Relaxed surfaces of LiORb (P4/nmm)

Miller indices refer to the conventional cell with roughly a = 3.6 Å, c = 6.7 Å. A slab's termination, or an adsorbate's site, needn't be the most stable one. Unless it was free, the lattice is the bulk crystal's, which may come from another functional.

A (001) slab (4 Li, 4 O and 4 Rb atoms), relaxed in r2SCAN+rVV10:
12
Lattice="3.5341 0 0 0 3.5341 0 0 0 27.5705" pbc="T T F"
Rb 2.651 2.651 7.914
O 0.884 0.884 9.224
Li 2.651 0.884 10.213
Li 0.884 2.651 10.213
O 2.651 2.651 11.222
Rb 0.884 0.884 12.48
Rb 2.651 2.651 15.09
O 0.884 0.884 16.349
Li 2.651 0.884 17.358
Li 0.884 2.651 17.358
O 2.651 2.651 18.346
Rb 0.884 0.884 19.657

A (001) slab (6 Li, 6 O and 6 Rb atoms), relaxed in r2SCAN+rVV10 with the first 6 atoms held:
18
Lattice="3.5341 0 0 0 3.5341 0 0 0 34.7097" pbc="T T F"
Rb 2.651 2.651 15.089
O 0.884 0.884 16.349
Li 2.651 0.884 17.355
Li 0.884 2.651 17.355
O 2.651 2.651 18.361
Rb 0.884 0.884 19.62
Rb 2.651 2.651 7.914
O 0.884 0.884 9.224
Li 2.651 0.884 10.213
Li 0.884 2.651 10.213
O 2.651 2.651 11.222
Rb 0.884 0.884 12.48
Rb 2.651 2.651 22.23
O 0.884 0.884 23.488
Li 2.651 0.884 24.497
Li 0.884 2.651 24.497
O 2.651 2.651 25.486
Rb 0.884 0.884 26.796
